Relaxed structures from a DFT study of W at the coincidence interface of Mo(110) with Si-terminated 3C-SiC(111)

They can include metastable forms and reference structures, such as a clean host or a free molecule. Learned potentials proposed many of the starting structures, and made any amorphous part.

A periodic cell (C40Mo69Si40W), relaxed in r2SCAN with the first 32 atoms held:
150
Lattice="-2.7286 7.7175 0 -10.9142 0 0 0.1092 -0.5503 23.1472" pbc="T T T"
Si -10.949 0.038 20.033
Si -5.492 0.038 20.033
Si -10.917 6.227 20.016
Si -5.46 6.227 20.016
Si -8.182 1.572 20.094
Si -2.725 1.572 20.094
Si -10.912 3.148 20.081
Si -5.455 3.148 20.081
Si -8.202 4.701 20.083
Si -2.745 4.701 20.083
C -7.278 0.025 20.551
C -1.821 0.025 20.551
C -10.006 4.699 20.576
C -4.549 4.699 20.576
C -12.711 6.24 20.667
C -7.254 6.24 20.667
C -10.028 1.592 20.796
C -4.571 1.592 20.796
C -7.26 3.145 20.77
C -1.803 3.145 20.77
Mo -10.318 -0.107 22.623
Mo -4.861 -0.107 22.623
Mo -8.581 2.448 22.64
Mo -3.124 2.448 22.64
Mo -12.339 5.031 22.587
Mo -6.882 5.031 22.587
Mo -7.63 -0.115 22.688
Mo -2.173 -0.115 22.688
Mo -11.343 2.441 22.689
Mo -5.886 2.441 22.689
Mo -9.587 5.02 22.696
Mo -4.13 5.02 22.696
Mo -9.608 1.71 1.722
Mo -6.871 1.725 1.685
Mo -4.151 1.71 1.722
Mo -1.414 1.725 1.685
Mo -10.551 4.276 1.674
Mo -7.817 4.294 1.714
Mo -5.094 4.276 1.675
Mo -2.36 4.295 1.714
Mo -11.459 6.846 1.717
Mo -6.002 6.846 1.717
Mo -8.699 6.864 1.726
Mo -3.242 6.863 1.726
Mo -10.542 0.426 3.932
Mo -5.085 0.426 3.93
Mo -11.446 2.997 3.932
Mo -8.711 2.998 3.92
Mo -5.989 2.997 3.932
Mo -3.254 3 3.919
Mo -12.343 5.565 3.933
Mo -9.624 5.579 3.945
Mo -6.886 5.565 3.933
Mo -4.166 5.581 3.947
Mo -7.808 0.421 3.95
Mo -2.351 0.421 3.951
Mo -1.445 1.717 6.149
Mo -10.513 4.273 6.148
Mo -5.056 4.274 6.149
Mo -11.457 6.861 6.146
Mo -5.998 6.864 6.149
Mo -9.644 1.719 6.152
Mo -6.901 1.716 6.151
Mo -4.188 1.718 6.152
Mo -7.807 4.272 6.158
Mo -2.35 4.273 6.16
Mo -8.712 6.85 6.152
Mo -3.254 6.851 6.155
Mo -10.609 0.404 8.425
W -5.156 0.396 8.427
Mo -7.909 0.464 8.374
Mo -2.449 0.465 8.377
Mo -11.403 2.975 8.413
Mo -8.726 3.001 8.419
Mo -5.949 2.979 8.41
Mo -3.272 2.997 8.418
Mo -12.283 5.477 8.393
Mo -6.827 5.485 8.387
Mo -9.565 5.617 8.409
Mo -4.106 5.621 8.411
Mo -7.109 -0.074 10.632
Mo -1.656 -0.08 10.64
Mo -9.953 1.629 10.625
Mo -4.49 1.631 10.631
Mo -7.343 3.196 10.632
Mo -1.883 3.196 10.628
Mo -10.195 4.614 10.608
Mo -4.739 4.612 10.607
Mo -12.909 6.279 10.635
Mo -7.453 6.285 10.631
Si -8.223 1.587 12.519
Si -2.764 1.587 12.522
Si -10.981 3.131 12.527
Si -5.524 3.131 12.528
Si -8.263 4.689 12.517
Si -2.806 4.688 12.518
Si -10.975 6.226 12.517
Si -5.518 6.224 12.519
Si -10.949 0.057 12.562
Si -5.493 0.058 12.562
C -10.042 1.599 13.142
C -4.584 1.599 13.142
C -7.326 3.138 13.143
C -1.868 3.138 13.144
C -10.062 4.676 13.144
C -4.605 4.675 13.145
C -1.859 0.05 13.155
C -7.316 0.051 13.154
C -12.777 6.223 13.162
C -7.321 6.224 13.162
Si -7.311 0.048 15.043
Si -1.854 0.047 15.044
Si -10.038 1.596 15.04
Si -4.58 1.596 15.04
Si -7.315 3.135 15.037
Si -1.858 3.135 15.037
Si -10.042 4.679 15.037
Si -4.585 4.679 15.038
Si -12.763 6.219 15.046
Si -7.306 6.219 15.046
C -9.12 0.055 15.639
C -3.663 0.055 15.639
C -6.397 1.593 15.645
C -0.939 1.592 15.645
C -9.126 3.138 15.648
C -3.668 3.138 15.648
C -11.85 4.671 15.64
C -6.394 4.671 15.64
C -9.118 6.22 15.643
C -3.661 6.22 15.643
Si -9.11 0.051 17.54
Si -3.653 0.051 17.54
Si -11.842 4.674 17.542
Si -6.385 4.674 17.542
Si -9.115 6.216 17.548
Si -3.658 6.216 17.548
Si -6.392 1.594 17.554
Si -0.935 1.594 17.555
Si -9.119 3.141 17.559
Si -3.662 3.14 17.559
C -10.913 0.053 18.142
C -5.456 0.053 18.142
C -10.933 6.219 18.113
C -5.476 6.219 18.113
C -8.211 1.605 18.173
C -2.754 1.605 18.173
C -10.934 3.124 18.17
C -5.477 3.124 18.17
C -8.183 4.674 18.162
C -2.726 4.674 18.162

A periodic cell (C40Mo69Si40W), relaxed in r2SCAN with the first 32 atoms held:
150
Lattice="-2.7286 7.7175 0 -10.9142 0 0 0.1092 -0.5503 23.1472" pbc="T T T"
Si -10.949 0.038 20.033
Si -5.492 0.038 20.033
Si -10.917 6.227 20.016
Si -5.46 6.227 20.016
Si -8.182 1.572 20.094
Si -2.725 1.572 20.094
Si -10.912 3.148 20.081
Si -5.455 3.148 20.081
Si -8.202 4.701 20.083
Si -2.745 4.701 20.083
C -7.278 0.025 20.551
C -1.821 0.025 20.551
C -10.006 4.699 20.576
C -4.549 4.699 20.576
C -12.711 6.24 20.667
C -7.254 6.24 20.667
C -10.028 1.592 20.796
C -4.571 1.592 20.796
C -7.26 3.145 20.77
C -1.803 3.145 20.77
Mo -10.318 -0.107 22.623
Mo -4.861 -0.107 22.623
Mo -8.581 2.448 22.64
Mo -3.124 2.448 22.64
Mo -12.339 5.031 22.587
Mo -6.882 5.031 22.587
Mo -7.63 -0.115 22.688
Mo -2.173 -0.115 22.688
Mo -11.343 2.441 22.689
Mo -5.886 2.441 22.689
Mo -9.587 5.02 22.696
Mo -4.13 5.02 22.696
Mo -9.61 1.709 1.722
Mo -6.873 1.725 1.685
Mo -4.153 1.709 1.722
Mo -1.416 1.725 1.686
Mo -10.552 4.275 1.674
Mo -7.818 4.294 1.714
Mo -5.095 4.276 1.675
Mo -2.362 4.294 1.714
Mo -11.461 6.846 1.717
Mo -6.003 6.845 1.718
Mo -8.701 6.863 1.726
Mo -3.243 6.863 1.726
Mo -10.545 0.425 3.933
Mo -5.088 0.425 3.931
Mo -11.449 2.996 3.933
Mo -8.714 2.998 3.919
Mo -5.992 2.996 3.932
Mo -3.257 2.999 3.918
Mo -12.345 5.565 3.933
Mo -9.626 5.58 3.946
Mo -6.889 5.565 3.933
Mo -4.169 5.58 3.946
Mo -7.811 0.42 3.95
Mo -2.354 0.42 3.95
Mo -6.91 1.716 6.147
Mo -10.515 4.272 6.149
Mo -5.06 4.27 6.149
Mo -11.459 6.861 6.147
Mo -6.002 6.861 6.147
Mo -9.647 1.717 6.152
Mo -4.19 1.716 6.152
Mo -1.452 1.717 6.151
Mo -7.812 4.273 6.159
Mo -2.354 4.274 6.16
Mo -8.715 6.85 6.154
Mo -3.258 6.852 6.154
Mo -10.612 0.402 8.425
Mo -5.156 0.407 8.422
Mo -7.914 0.461 8.379
Mo -2.455 0.461 8.379
Mo -11.409 2.974 8.406
Mo -8.731 2.998 8.42
Mo -5.962 2.974 8.406
W -3.277 3.001 8.422
Mo -12.289 5.475 8.392
Mo -6.834 5.48 8.389
Mo -9.569 5.621 8.411
Mo -4.114 5.62 8.408
Mo -7.114 -0.079 10.635
Mo -1.654 -0.08 10.641
Mo -9.95 1.626 10.625
Mo -4.493 1.63 10.622
Mo -7.342 3.193 10.632
Mo -1.88 3.187 10.636
Mo -10.195 4.611 10.608
Mo -4.732 4.607 10.604
Mo -12.908 6.28 10.634
Mo -7.452 6.28 10.632
Si -8.222 1.585 12.52
Si -2.764 1.584 12.52
Si -10.979 3.128 12.528
Si -5.523 3.128 12.526
Si -8.262 4.687 12.517
Si -2.804 4.686 12.518
Si -10.974 6.223 12.518
Si -5.517 6.221 12.517
Si -10.948 0.055 12.562
Si -5.492 0.055 12.56
C -10.04 1.596 13.143
C -4.584 1.596 13.14
C -7.325 3.136 13.143
C -1.867 3.135 13.144
C -10.061 4.673 13.144
C -4.604 4.672 13.144
C -7.315 0.048 13.154
C -1.858 0.047 13.154
C -12.776 6.221 13.163
C -7.319 6.221 13.162
Si -7.31 0.046 15.043
Si -1.853 0.046 15.043
Si -10.037 1.594 15.04
Si -4.58 1.595 15.039
Si -7.315 3.134 15.036
Si -1.858 3.133 15.037
Si -10.042 4.677 15.037
Si -4.585 4.677 15.037
Si -12.762 6.217 15.047
Si -7.305 6.217 15.046
C -9.12 0.054 15.639
C -3.663 0.054 15.639
C -6.396 1.591 15.645
C -0.939 1.591 15.645
C -9.125 3.137 15.647
C -3.668 3.137 15.647
C -11.85 4.669 15.64
C -6.393 4.669 15.64
C -9.117 6.218 15.643
C -3.66 6.218 15.643
Si -9.11 0.051 17.54
Si -3.653 0.051 17.54
Si -11.842 4.673 17.542
Si -6.385 4.673 17.542
Si -9.114 6.215 17.548
Si -3.657 6.215 17.548
Si -6.392 1.594 17.554
Si -0.935 1.593 17.554
Si -9.118 3.14 17.559
Si -3.661 3.14 17.559
C -10.913 0.052 18.142
C -5.456 0.052 18.142
C -10.933 6.219 18.113
C -5.476 6.219 18.113
C -8.211 1.605 18.173
C -2.754 1.605 18.173
C -10.934 3.123 18.17
C -5.477 3.124 18.17
C -8.183 4.674 18.162
C -2.726 4.674 18.162

A periodic cell (C40Mo69Si40W), relaxed in r2SCAN with the first 32 atoms held:
150
Lattice="-2.7286 7.7175 0 -10.9142 0 0 0.1092 -0.5503 23.1472" pbc="T T T"
Si -10.949 0.038 20.033
Si -5.492 0.038 20.033
Si -10.917 6.227 20.016
Si -5.46 6.227 20.016
Si -8.182 1.572 20.094
Si -2.725 1.572 20.094
Si -10.912 3.148 20.081
Si -5.455 3.148 20.081
Si -8.202 4.701 20.083
Si -2.745 4.701 20.083
C -7.278 0.025 20.551
C -1.821 0.025 20.551
C -10.006 4.699 20.576
C -4.549 4.699 20.576
C -12.711 6.24 20.667
C -7.254 6.24 20.667
C -10.028 1.592 20.796
C -4.571 1.592 20.796
C -7.26 3.145 20.77
C -1.803 3.145 20.77
Mo -10.318 -0.107 22.623
Mo -4.861 -0.107 22.623
Mo -8.581 2.448 22.64
Mo -3.124 2.448 22.64
Mo -12.339 5.031 22.587
Mo -6.882 5.031 22.587
Mo -7.63 -0.115 22.688
Mo -2.173 -0.115 22.688
Mo -11.343 2.441 22.689
Mo -5.886 2.441 22.689
Mo -9.587 5.02 22.696
Mo -4.13 5.02 22.696
Mo -9.605 1.714 1.722
Mo -6.869 1.728 1.685
Mo -4.148 1.713 1.722
Mo -1.412 1.729 1.685
Mo -10.549 4.279 1.675
Mo -7.815 4.299 1.714
Mo -5.091 4.279 1.674
Mo -2.358 4.299 1.714
Mo -11.456 6.849 1.718
Mo -5.999 6.849 1.718
Mo -8.696 6.867 1.726
Mo -3.239 6.867 1.725
Mo -10.536 0.434 3.93
Mo -5.079 0.433 3.932
Mo -11.442 3.005 3.932
Mo -8.706 3.006 3.919
Mo -5.985 3.004 3.931
Mo -3.249 3.006 3.919
Mo -12.338 5.573 3.933
Mo -9.618 5.587 3.947
Mo -6.881 5.573 3.933
Mo -4.16 5.587 3.945
Mo -7.803 0.428 3.95
Mo -2.346 0.428 3.95
Mo -6.895 1.727 6.148
Mo -1.438 1.729 6.148
Mo -10.506 4.284 6.148
Mo -5.049 4.285 6.148
Mo -11.444 6.873 6.146
Mo -5.988 6.871 6.149
Mo -9.637 1.729 6.151
Mo -4.18 1.728 6.152
Mo -7.8 4.284 6.16
Mo -2.343 4.285 6.161
Mo -8.704 6.862 6.155
Mo -3.246 6.863 6.152
Mo -10.597 0.416 8.423
Mo -5.142 0.413 8.426
Mo -7.896 0.483 8.375
Mo -2.438 0.479 8.372
Mo -11.397 2.988 8.412
Mo -8.72 3.012 8.417
Mo -5.939 2.991 8.41
Mo -3.264 3.015 8.417
Mo -12.272 5.496 8.39
Mo -6.814 5.496 8.393
Mo -9.556 5.629 8.412
W -4.094 5.637 8.411
Mo -7.123 -0.086 10.635
Mo -1.666 -0.093 10.629
Mo -9.952 1.623 10.624
Mo -4.493 1.622 10.625
Mo -7.343 3.181 10.628
Mo -1.882 3.181 10.631
Mo -10.196 4.609 10.607
Mo -4.748 4.598 10.622
Mo -12.933 6.267 10.633
Mo -7.468 6.271 10.641
Si -8.229 1.578 12.521
Si -2.771 1.578 12.52
Si -10.986 3.123 12.526
Si -5.531 3.119 12.531
Si -8.269 4.679 12.518
Si -2.812 4.678 12.518
Si -10.982 6.217 12.516
Si -5.526 6.218 12.519
Si -10.958 0.05 12.56
Si -5.501 0.05 12.562
C -10.048 1.59 13.142
C -4.59 1.589 13.143
C -7.333 3.128 13.145
C -1.874 3.129 13.143
C -10.068 4.668 13.143
C -4.612 4.666 13.144
C -7.324 0.042 13.155
C -1.865 0.042 13.155
C -12.784 6.215 13.16
C -7.327 6.215 13.162
Si -7.316 0.042 15.044
Si -1.858 0.042 15.044
Si -10.042 1.59 15.04
Si -4.585 1.59 15.041
Si -7.32 3.129 15.038
Si -1.862 3.129 15.037
Si -10.047 4.673 15.037
Si -4.59 4.673 15.037
Si -12.768 6.213 15.045
Si -7.31 6.213 15.046
C -9.125 0.05 15.639
C -3.667 0.05 15.639
C -6.401 1.587 15.646
C -0.944 1.587 15.645
C -9.13 3.133 15.648
C -3.672 3.133 15.647
C -11.854 4.665 15.64
C -6.397 4.665 15.64
C -9.122 6.214 15.643
C -3.665 6.214 15.642
Si -9.113 0.048 17.54
Si -3.656 0.048 17.54
Si -11.845 4.671 17.542
Si -6.388 4.671 17.542
Si -9.117 6.213 17.548
Si -3.66 6.213 17.548
Si -6.395 1.591 17.555
Si -0.937 1.591 17.555
Si -9.121 3.137 17.559
Si -3.664 3.137 17.559
C -10.915 0.05 18.142
C -5.458 0.05 18.142
C -10.936 6.217 18.113
C -5.478 6.217 18.113
C -8.213 1.603 18.173
C -2.756 1.603 18.173
C -10.936 3.122 18.17
C -5.479 3.122 18.17
C -8.185 4.672 18.162
C -2.728 4.672 18.162

A periodic cell (C40Mo69Si40W), relaxed in r2SCAN with the first 32 atoms held:
150
Lattice="-2.7286 7.7175 0 -10.9142 0 0 0.1092 -0.5503 23.1472" pbc="T T T"
Si -10.949 0.038 20.033
Si -5.492 0.038 20.033
Si -10.917 6.227 20.016
Si -5.46 6.227 20.016
Si -8.182 1.572 20.094
Si -2.725 1.572 20.094
Si -10.912 3.148 20.081
Si -5.455 3.148 20.081
Si -8.202 4.701 20.083
Si -2.745 4.701 20.083
C -7.278 0.025 20.551
C -1.821 0.025 20.551
C -10.006 4.699 20.576
C -4.549 4.699 20.576
C -12.711 6.24 20.667
C -7.254 6.24 20.667
C -10.028 1.592 20.796
C -4.571 1.592 20.796
C -7.26 3.145 20.77
C -1.803 3.145 20.77
Mo -10.318 -0.107 22.623
Mo -4.861 -0.107 22.623
Mo -8.581 2.448 22.64
Mo -3.124 2.448 22.64
Mo -12.339 5.031 22.587
Mo -6.882 5.031 22.587
Mo -7.63 -0.115 22.688
Mo -2.173 -0.115 22.688
Mo -11.343 2.441 22.689
Mo -5.886 2.441 22.689
Mo -9.587 5.02 22.696
Mo -4.13 5.02 22.696
Mo -9.606 1.712 1.722
Mo -6.869 1.727 1.685
Mo -4.149 1.711 1.722
Mo -1.412 1.727 1.685
Mo -10.549 4.277 1.675
Mo -7.815 4.296 1.714
Mo -5.092 4.277 1.674
Mo -2.358 4.296 1.714
Mo -11.457 6.847 1.717
Mo -6 6.847 1.718
Mo -8.697 6.865 1.726
Mo -3.239 6.866 1.725
Mo -10.538 0.428 3.931
Mo -7.805 0.424 3.95
Mo -5.081 0.429 3.931
Mo -2.348 0.424 3.95
Mo -11.442 3 3.931
Mo -8.708 3.002 3.919
Mo -5.986 3 3.931
Mo -3.25 3.002 3.919
Mo -12.339 5.569 3.932
Mo -9.619 5.583 3.947
Mo -6.882 5.569 3.933
Mo -4.161 5.583 3.945
Mo -6.897 1.72 6.148
Mo -1.439 1.721 6.147
Mo -10.509 4.278 6.148
Mo -5.051 4.279 6.147
Mo -11.448 6.867 6.147
Mo -5.991 6.867 6.144
Mo -9.641 1.723 6.151
Mo -4.183 1.725 6.153
Mo -7.799 4.277 6.162
Mo -2.341 4.278 6.159
Mo -8.706 6.855 6.153
Mo -3.248 6.855 6.153
Mo -10.602 0.406 8.424
Mo -5.14 0.402 8.421
Mo -7.898 0.476 8.375
Mo -2.439 0.47 8.371
Mo -11.397 2.98 8.413
Mo -8.722 3.005 8.412
W -5.94 2.981 8.416
Mo -3.254 3.002 8.413
Mo -12.275 5.487 8.393
Mo -6.821 5.493 8.392
Mo -9.56 5.625 8.411
Mo -4.102 5.62 8.408
Mo -7.123 -0.083 10.633
Mo -1.661 -0.082 10.631
Mo -9.954 1.625 10.624
Mo -4.506 1.631 10.62
Mo -7.344 3.189 10.635
Mo -1.888 3.19 10.631
Mo -10.199 4.612 10.606
Mo -4.743 4.607 10.603
Mo -12.921 6.27 10.636
Mo -7.47 6.268 10.642
Si -8.229 1.583 12.521
Si -2.772 1.583 12.517
Si -10.986 3.128 12.526
Si -5.53 3.128 12.528
Si -8.27 4.684 12.521
Si -2.812 4.685 12.518
Si -10.981 6.222 12.517
Si -5.524 6.222 12.515
Si -10.957 0.054 12.559
Si -5.5 0.055 12.56
C -10.048 1.595 13.141
C -4.591 1.595 13.141
C -7.332 3.135 13.144
C -1.875 3.134 13.142
C -10.069 4.672 13.145
C -4.612 4.672 13.143
C -7.323 0.047 13.155
C -1.866 0.047 13.153
C -12.784 6.22 13.162
C -7.326 6.22 13.161
Si -7.315 0.045 15.044
Si -1.858 0.045 15.043
Si -10.042 1.594 15.04
Si -4.585 1.594 15.039
Si -7.319 3.133 15.037
Si -1.862 3.133 15.036
Si -10.047 4.676 15.038
Si -4.59 4.676 15.037
Si -12.767 6.216 15.046
Si -7.31 6.216 15.045
C -9.125 0.053 15.639
C -3.667 0.053 15.638
C -6.4 1.59 15.645
C -0.944 1.59 15.645
C -9.129 3.136 15.647
C -3.672 3.136 15.647
C -11.855 4.668 15.64
C -6.397 4.668 15.64
C -9.122 6.217 15.643
C -3.665 6.217 15.642
Si -9.113 0.05 17.54
Si -3.656 0.05 17.539
Si -11.845 4.672 17.542
Si -6.387 4.673 17.542
Si -9.117 6.215 17.548
Si -3.66 6.215 17.548
Si -6.394 1.593 17.555
Si -0.937 1.593 17.554
Si -9.121 3.139 17.559
Si -3.664 3.139 17.559
C -10.915 0.051 18.142
C -5.458 0.051 18.142
C -10.935 6.218 18.113
C -5.478 6.218 18.113
C -8.213 1.604 18.173
C -2.756 1.604 18.173
C -10.936 3.123 18.17
C -5.479 3.123 18.17
C -8.185 4.673 18.162
C -2.728 4.673 18.162

A periodic cell (C40Mo69Si40W), relaxed in r2SCAN with the first 32 atoms held:
150
Lattice="-2.7286 7.7175 0 -10.9142 0 0 0.1092 -0.5503 23.1472" pbc="T T T"
Si -10.949 0.038 20.033
Si -5.492 0.038 20.033
Si -10.917 6.227 20.016
Si -5.46 6.227 20.016
Si -8.182 1.572 20.094
Si -2.725 1.572 20.094
Si -10.912 3.148 20.081
Si -5.455 3.148 20.081
Si -8.202 4.701 20.083
Si -2.745 4.701 20.083
C -7.278 0.025 20.551
C -1.821 0.025 20.551
C -10.006 4.699 20.576
C -4.549 4.699 20.576
C -12.711 6.24 20.667
C -7.254 6.24 20.667
C -10.028 1.592 20.796
C -4.571 1.592 20.796
C -7.26 3.145 20.77
C -1.803 3.145 20.77
Mo -10.318 -0.107 22.623
Mo -4.861 -0.107 22.623
Mo -8.581 2.448 22.64
Mo -3.124 2.448 22.64
Mo -12.339 5.031 22.587
Mo -6.882 5.031 22.587
Mo -7.63 -0.115 22.688
Mo -2.173 -0.115 22.688
Mo -11.343 2.441 22.689
Mo -5.886 2.441 22.689
Mo -9.587 5.02 22.696
Mo -4.13 5.02 22.696
Mo -9.607 1.708 1.722
Mo -6.87 1.723 1.685
Mo -4.15 1.708 1.722
Mo -1.413 1.723 1.685
Mo -10.549 4.274 1.675
Mo -7.816 4.292 1.714
Mo -5.092 4.274 1.674
Mo -2.359 4.292 1.714
Mo -11.458 6.844 1.717
Mo -6.001 6.844 1.717
Mo -8.697 6.861 1.726
Mo -3.24 6.861 1.726
Mo -10.539 0.423 3.932
Mo -5.082 0.422 3.931
Mo -2.348 0.418 3.949
Mo -11.443 2.994 3.932
Mo -8.709 2.995 3.919
Mo -5.986 2.993 3.931
Mo -3.252 2.995 3.919
Mo -12.34 5.562 3.934
Mo -9.62 5.576 3.946
Mo -6.883 5.562 3.931
Mo -4.163 5.576 3.945
Mo -7.805 0.417 3.95
Mo -6.899 1.71 6.148
Mo -1.443 1.712 6.149
Mo -10.511 4.268 6.15
Mo -5.053 4.268 6.149
Mo -11.45 6.856 6.147
Mo -5.992 6.855 6.144
Mo -9.641 1.714 6.152
Mo -4.183 1.714 6.151
Mo -7.803 4.266 6.158
Mo -2.345 4.268 6.161
Mo -8.705 6.844 6.155
Mo -3.248 6.847 6.152
Mo -10.605 0.399 8.425
Mo -5.142 0.39 8.424
Mo -7.906 0.456 8.371
Mo -2.449 0.454 8.374
Mo -11.401 2.969 8.414
Mo -8.72 2.993 8.419
Mo -5.943 2.961 8.411
Mo -3.265 2.991 8.419
Mo -12.276 5.475 8.394
W -6.816 5.472 8.39
Mo -9.556 5.612 8.413
Mo -4.101 5.613 8.406
Mo -7.122 -0.072 10.631
Mo -1.657 -0.073 10.631
Mo -9.953 1.631 10.624
Mo -4.499 1.632 10.626
Mo -7.344 3.213 10.627
Mo -1.889 3.203 10.63
Mo -10.204 4.616 10.61
Mo -4.749 4.621 10.603
Mo -12.915 6.276 10.635
Mo -7.468 6.284 10.662
Si -8.228 1.593 12.518
Si -2.771 1.59 12.519
Si -10.987 3.133 12.527
Si -5.529 3.136 12.526
Si -8.271 4.69 12.523
Si -2.812 4.692 12.518
Si -10.98 6.23 12.518
Si -5.521 6.231 12.517
Si -10.956 0.061 12.559
Si -5.503 0.066 12.565
C -10.047 1.602 13.141
C -4.59 1.604 13.142
C -7.331 3.142 13.144
C -1.875 3.141 13.143
C -10.07 4.678 13.146
C -4.611 4.68 13.144
C -7.324 0.056 13.157
C -1.864 0.055 13.155
C -12.783 6.227 13.162
C -7.327 6.229 13.16
Si -7.316 0.05 15.045
Si -1.858 0.05 15.044
Si -10.041 1.598 15.039
Si -4.584 1.599 15.04
Si -7.319 3.138 15.037
Si -1.862 3.138 15.037
Si -10.047 4.681 15.038
Si -4.589 4.681 15.037
Si -12.767 6.221 15.046
Si -7.309 6.222 15.044
C -9.124 0.058 15.64
C -3.667 0.058 15.638
C -6.4 1.595 15.646
C -0.943 1.595 15.645
C -9.129 3.14 15.647
C -3.672 3.141 15.648
C -11.854 4.673 15.641
C -6.397 4.673 15.64
C -9.121 6.222 15.642
C -3.664 6.222 15.643
Si -9.113 0.053 17.54
Si -3.656 0.053 17.539
Si -11.845 4.675 17.542
Si -6.387 4.675 17.542
Si -9.117 6.217 17.548
Si -3.66 6.217 17.548
Si -6.394 1.596 17.555
Si -0.937 1.596 17.555
Si -9.121 3.142 17.559
Si -3.664 3.142 17.559
C -10.915 0.054 18.142
C -5.458 0.054 18.142
C -10.935 6.221 18.113
C -5.478 6.221 18.113
C -8.213 1.606 18.174
C -2.756 1.607 18.173
C -10.936 3.126 18.17
C -5.479 3.126 18.17
C -8.185 4.676 18.162
C -2.728 4.676 18.163

A periodic cell (C40Mo69Si40W), relaxed in r2SCAN with the first 32 atoms held:
150
Lattice="-2.7286 7.7175 0 -10.9142 0 0 0.1092 -0.5503 23.1472" pbc="T T T"
Si -10.949 0.038 20.033
Si -5.492 0.038 20.033
Si -10.917 6.227 20.016
Si -5.46 6.227 20.016
Si -8.182 1.572 20.094
Si -2.725 1.572 20.094
Si -10.912 3.148 20.081
Si -5.455 3.148 20.081
Si -8.202 4.701 20.083
Si -2.745 4.701 20.083
C -7.278 0.025 20.551
C -1.821 0.025 20.551
C -10.006 4.699 20.576
C -4.549 4.699 20.576
C -12.711 6.24 20.667
C -7.254 6.24 20.667
C -10.028 1.592 20.796
C -4.571 1.592 20.796
C -7.26 3.145 20.77
C -1.803 3.145 20.77
Mo -10.318 -0.107 22.623
Mo -4.861 -0.107 22.623
Mo -8.581 2.448 22.64
Mo -3.124 2.448 22.64
Mo -12.339 5.031 22.587
Mo -6.882 5.031 22.587
Mo -7.63 -0.115 22.688
Mo -2.173 -0.115 22.688
Mo -11.343 2.441 22.689
Mo -5.886 2.441 22.689
Mo -9.587 5.02 22.696
Mo -4.13 5.02 22.696
Mo -9.608 1.713 1.722
Mo -6.871 1.729 1.685
Mo -4.15 1.714 1.722
Mo -1.413 1.729 1.685
Mo -10.55 4.28 1.674
Mo -7.817 4.298 1.714
Mo -5.093 4.28 1.675
Mo -2.36 4.299 1.714
Mo -11.459 6.85 1.718
Mo -6.002 6.85 1.717
Mo -8.698 6.868 1.726
Mo -3.241 6.868 1.726
Mo -10.541 0.434 3.931
Mo -5.084 0.434 3.93
Mo -2.35 0.429 3.948
Mo -11.445 3.005 3.932
Mo -8.711 3.007 3.92
Mo -5.988 3.005 3.931
Mo -3.254 3.008 3.918
Mo -12.342 5.574 3.933
Mo -9.622 5.588 3.946
Mo -6.885 5.573 3.932
Mo -4.165 5.588 3.946
Mo -7.807 0.429 3.951
Mo -6.902 1.728 6.149
Mo -1.445 1.729 6.146
Mo -10.512 4.284 6.149
Mo -5.056 4.284 6.147
Mo -11.453 6.872 6.148
Mo -5.996 6.873 6.145
Mo -9.641 1.729 6.152
Mo -4.186 1.729 6.15
Mo -7.805 4.284 6.16
Mo -2.349 4.286 6.159
Mo -8.712 6.861 6.154
Mo -3.254 6.864 6.156
Mo -10.612 0.416 8.426
Mo -5.151 0.416 8.421
Mo -7.909 0.477 8.38
W -2.45 0.486 8.375
Mo -11.404 2.987 8.41
Mo -8.725 3.012 8.418
Mo -5.946 2.988 8.409
Mo -3.27 3.019 8.413
Mo -12.281 5.492 8.391
Mo -6.822 5.495 8.391
Mo -9.563 5.631 8.412
Mo -4.111 5.638 8.412
Mo -7.113 -0.079 10.637
Mo -9.946 1.625 10.627
Mo -4.483 1.619 10.621
Mo -7.338 3.185 10.628
Mo -1.882 3.178 10.625
Mo -10.196 4.611 10.607
Mo -4.735 4.607 10.608
Mo -12.908 6.275 10.634
Mo -7.457 6.273 10.634
Mo -1.654 -0.091 10.665
Si -8.22 1.581 12.521
Si -2.763 1.581 12.523
Si -10.979 3.125 12.526
Si -5.52 3.123 12.524
Si -8.261 4.681 12.517
Si -2.803 4.682 12.516
Si -10.972 6.22 12.518
Si -5.518 6.214 12.522
Si -10.943 0.051 12.567
Si -5.491 0.051 12.56
C -10.038 1.594 13.144
C -4.582 1.591 13.141
C -7.322 3.132 13.142
C -1.866 3.132 13.143
C -10.06 4.669 13.143
C -4.602 4.667 13.144
C -7.314 0.045 13.155
C -1.856 0.043 13.154
C -12.773 6.216 13.164
C -7.319 6.216 13.164
Si -7.31 0.043 15.044
Si -1.852 0.043 15.043
Si -10.036 1.593 15.041
Si -4.579 1.591 15.04
Si -7.313 3.131 15.036
Si -1.857 3.131 15.037
Si -10.041 4.674 15.037
Si -4.583 4.673 15.037
Si -12.761 6.214 15.047
Si -7.305 6.214 15.047
C -9.119 0.051 15.639
C -3.662 0.051 15.639
C -6.395 1.588 15.645
C -0.938 1.588 15.645
C -9.124 3.135 15.648
C -3.667 3.134 15.648
C -11.849 4.666 15.641
C -6.392 4.666 15.64
C -9.117 6.215 15.643
C -3.659 6.215 15.643
Si -9.11 0.049 17.54
Si -3.653 0.049 17.54
Si -11.841 4.671 17.542
Si -6.384 4.671 17.542
Si -9.114 6.214 17.548
Si -3.657 6.214 17.548
Si -6.391 1.592 17.555
Si -0.934 1.592 17.555
Si -9.118 3.138 17.559
Si -3.661 3.138 17.559
C -10.913 0.05 18.142
C -5.455 0.051 18.142
C -10.933 6.217 18.114
C -5.476 6.217 18.113
C -8.21 1.603 18.173
C -2.753 1.603 18.174
C -10.933 3.122 18.17
C -5.476 3.122 18.17
C -8.183 4.673 18.163
C -2.726 4.672 18.162
